Relaxed structures from a DFT study of these cases:
- Hf in place of one Ni atom 0.7 Å below the Si-terminated NiSi2(111) surface
- Hf in place of one Ni atom 3.8 Å below the Si-terminated NiSi2(111) surface

They can include metastable forms, forms that only their symmetry keeps from distorting, and reference structures, such as a clean host or a free molecule. Many lattices were held, and may come from another functional. Learned potentials proposed many of the starting structures, and made any amorphous part.

A slab (1 Hf, 15 Ni and 32 Si atoms), relaxed in rev-vdW-DF2 with the first 16 atoms held:
48
Lattice="7.6835 0 0 -3.8417 6.6541 0 0 0 24.5" pbc="T T F"
Si 0 2.218 5.5
Si 3.842 2.218 5.5
Si -1.921 5.545 5.5
Si 1.921 5.545 5.5
Ni 1.921 1.109 6.284
Ni 5.763 1.109 6.284
Ni 0 4.436 6.284
Ni 3.842 4.436 6.284
Si 0 0 7.068
Si 3.842 0 7.068
Si -1.921 3.327 7.068
Si 1.921 3.327 7.068
Si 1.921 1.109 8.637
Si 5.763 1.109 8.637
Si 0 4.436 8.637
Si 3.842 4.436 8.637
Ni 0 0 9.418
Ni 3.828 0 9.423
Ni -1.914 3.315 9.423
Ni 1.928 3.339 9.423
Si 0.018 2.218 10.231
Si 3.842 2.218 10.223
Si -1.93 5.53 10.231
Si 1.912 5.561 10.231
Si 0 0 11.777
Si -1.887 3.309 11.787
Si 1.92 3.366 11.787
Si -0.033 6.635 11.787
Ni 0.06 2.219 12.573
Ni 3.842 2.218 12.551
Ni -1.95 5.493 12.572
Ni 1.89 5.597 12.572
Si 1.968 1.035 13.34
Si 5.803 1.188 13.34
Si 3.753 4.432 13.34
Si 0 4.436 13.522
Si 0.328 2.155 14.941
Si 3.841 2.218 14.899
Si -2.14 5.293 14.941
Si 1.811 5.861 14.941
Ni 2.152 0.762 15.647
Ni 5.948 1.483 15.647
Ni 3.425 4.41 15.646
Hf -0.001 4.436 16.295
Si 0 0 16.432
Si 4.199 0.389 16.7
Si 2.078 2.823 16.7
Si 5.246 3.443 16.7

A slab (1 Hf, 15 Ni and 32 Si atoms), relaxed in rev-vdW-DF2 with the first 16 atoms held:
48
Lattice="7.6835 0 0 -3.8417 6.6541 0 0 0 24.5" pbc="T T F"
Si 0 2.218 5.5
Si 3.842 2.218 5.5
Si -1.921 5.545 5.5
Si 1.921 5.545 5.5
Ni 1.921 1.109 6.284
Ni 5.763 1.109 6.284
Ni 0 4.436 6.284
Ni 3.842 4.436 6.284
Si 0 0 7.068
Si 3.842 0 7.068
Si -1.921 3.327 7.068
Si 1.921 3.327 7.068
Si 1.921 1.109 8.637
Si 5.763 1.109 8.637
Si 0 4.436 8.637
Si 3.842 4.436 8.637
Ni 0.017 0.004 9.422
Ni 3.835 0.004 9.423
Ni 1.917 3.318 9.42
Ni 5.755 3.326 9.413
Si -0.01 2.227 10.241
Si 3.834 2.217 10.223
Si 1.926 5.545 10.188
Si -1.909 5.533 10.258
Si 0.054 0.016 11.782
Si 1.896 3.335 11.792
Si 5.748 3.327 11.784
Si 0.007 6.627 11.795
Ni 1.983 5.567 12.474
Ni -0.03 2.249 12.59
Ni 3.814 2.206 12.551
Ni -1.877 5.511 12.633
Si 5.737 1.11 13.331
Si 1.879 1.094 13.351
Si 3.875 4.418 13.369
Si 0.053 4.45 13.567
Si 2.021 5.552 14.751
Si 3.737 2.16 14.907
Si -0.187 2.192 14.984
Si -1.94 5.5 15.099
Ni 5.581 0.984 15.645
Ni 1.738 1.126 15.611
Ni 3.738 4.334 15.694
Hf 0.357 4.479 16.397
Si 3.741 6.61 16.439
Si 5.613 3.191 16.534
Si 3.635 0.54 16.938
Si 2.509 2.817 17.107

A slab (1 Hf, 15 Ni and 32 Si atoms), relaxed in rev-vdW-DF2 with the first 16 atoms held:
48
Lattice="7.6835 0 0 -3.8417 6.6541 0 0 0 24.5" pbc="T T F"
Si 0 2.218 5.5
Si 3.842 2.218 5.5
Si -1.921 5.545 5.5
Si 1.921 5.545 5.5
Ni 1.921 1.109 6.284
Ni 5.763 1.109 6.284
Ni 0 4.436 6.284
Ni 3.842 4.436 6.284
Si 0 0 7.068
Si 3.842 0 7.068
Si -1.921 3.327 7.068
Si 1.921 3.327 7.068
Si 1.921 1.109 8.637
Si 5.763 1.109 8.637
Si 0 4.436 8.637
Si 3.842 4.436 8.637
Ni 0.002 0.026 9.393
Ni 1.918 3.327 9.443
Ni 5.742 3.306 9.448
Ni 0.025 6.646 9.4
Si 1.988 5.556 10.217
Si 3.788 2.153 10.264
Si -0.023 2.252 10.255
Si -1.918 5.56 10.326
Si 0.147 6.483 11.727
Si 0.111 0.259 11.773
Si 5.493 3.207 11.795
Si 1.891 3.304 11.779
Ni 2.238 5.607 12.541
Ni 3.569 1.878 12.674
Ni -0.146 2.484 12.673
Hf -1.91 5.513 13.073
Si 5.716 1.161 13.366
Si 3.684 4.066 13.367
Si 0.427 4.579 13.405
Si 1.605 1.341 13.787
Si 1.935 5.875 15.011
Si -0.1 2.57 15.146
Si 3.676 2.414 15.155
Ni 3.83 4.735 15.584
Ni -0.094 4.891 15.607
Si -2.045 6.125 15.607
Ni 5.662 1.399 15.697
Ni 1.761 1.645 16.168
Si -1.981 3.631 16.384
Si 1.833 3.873 16.577
Si 3.809 0.397 16.734
Si 7.469 0.347 16.759

A slab (1 Hf, 15 Ni and 32 Si atoms), relaxed in rev-vdW-DF2 with the first 16 atoms held:
48
Lattice="7.6835 0 0 -3.8417 6.6541 0 0 0 24.5" pbc="T T F"
Si 0 2.218 5.5
Si 3.842 2.218 5.5
Si -1.921 5.545 5.5
Si 1.921 5.545 5.5
Ni 1.921 1.109 6.284
Ni 5.763 1.109 6.284
Ni 0 4.436 6.284
Ni 3.842 4.436 6.284
Si 0 0 7.068
Si 3.842 0 7.068
Si -1.921 3.327 7.068
Si 1.921 3.327 7.068
Si 1.921 1.109 8.637
Si 5.763 1.109 8.637
Si 0 4.436 8.637
Si 3.842 4.436 8.637
Ni 0.018 0.011 9.422
Ni 1.921 3.327 9.424
Ni 5.744 3.337 9.423
Ni 0 6.633 9.422
Si -0.036 2.246 10.205
Si 3.836 2.173 10.205
Si 1.963 5.562 10.205
Si -1.921 5.545 10.439
Si 1.92 3.327 11.721
Si 0.113 0.171 11.777
Si 5.557 3.339 11.777
Si 0.092 6.47 11.777
Ni 3.712 1.962 12.538
Ni -0.157 2.457 12.538
Ni 2.206 5.561 12.538
Si 5.762 1.109 13.342
Si 1.667 1.414 13.382
Si 3.704 4.064 13.382
Si 0.391 4.502 13.382
Hf -1.921 5.545 13.401
Si 3.807 2.138 15.005
Si -0.052 2.287 15.006
Si 2.006 5.555 15.006
Ni 1.843 1.112 15.621
Ni 3.877 4.367 15.621
Ni 0.041 4.501 15.621
Ni 5.762 1.109 15.663
Si -1.921 5.545 16.156
Si 1.92 3.327 16.49
Si 7.563 0.022 16.583
Si 3.921 0.092 16.582
Si 5.802 3.211 16.582

A slab (1 Hf, 15 Ni and 32 Si atoms), relaxed in rev-vdW-DF2 with the first 16 atoms held:
48
Lattice="7.6835 0 0 -3.8417 6.6541 0 0 0 24.5" pbc="T T F"
Si 0 2.218 5.5
Si 3.842 2.218 5.5
Si -1.921 5.545 5.5
Si 1.921 5.545 5.5
Ni 1.921 1.109 6.284
Ni 5.763 1.109 6.284
Ni 0 4.436 6.284
Ni 3.842 4.436 6.284
Si 0 0 7.068
Si 3.842 0 7.068
Si -1.921 3.327 7.068
Si 1.921 3.327 7.068
Si 1.921 1.109 8.637
Si 5.763 1.109 8.637
Si 0 4.436 8.637
Si 3.842 4.436 8.637
Ni 1.921 3.327 9.38
Ni -1.921 3.358 9.44
Ni -3.815 6.639 9.441
Ni -0.027 6.639 9.44
Si -0.019 2.207 10.173
Si 3.861 2.207 10.174
Si 1.921 5.567 10.173
Si -1.922 5.545 10.427
Si 1.919 3.326 11.652
Si -1.923 3.427 11.856
Si -3.757 6.603 11.857
Si -0.09 6.604 11.856
Ni 0 2.218 12.464
Ni 3.838 2.219 12.464
Ni 1.918 5.543 12.464
Si 5.761 1.108 13.256
Si 1.919 1.341 13.289
Si 0.198 4.319 13.289
Si 3.638 4.32 13.289
Hf -1.922 5.545 13.827
Si 0.023 2.233 14.903
Si 3.821 2.23 14.9
Si 1.919 5.516 14.902
Ni 1.923 1.136 15.589
Ni 5.766 1.106 15.567
Ni 0.018 4.425 15.591
Ni 3.819 4.42 15.589
Si 3.859 0.011 16.177
Si 7.672 0.006 16.166
Si 5.762 3.305 16.179
Si 1.92 3.328 16.438
Si -1.919 5.543 17.123
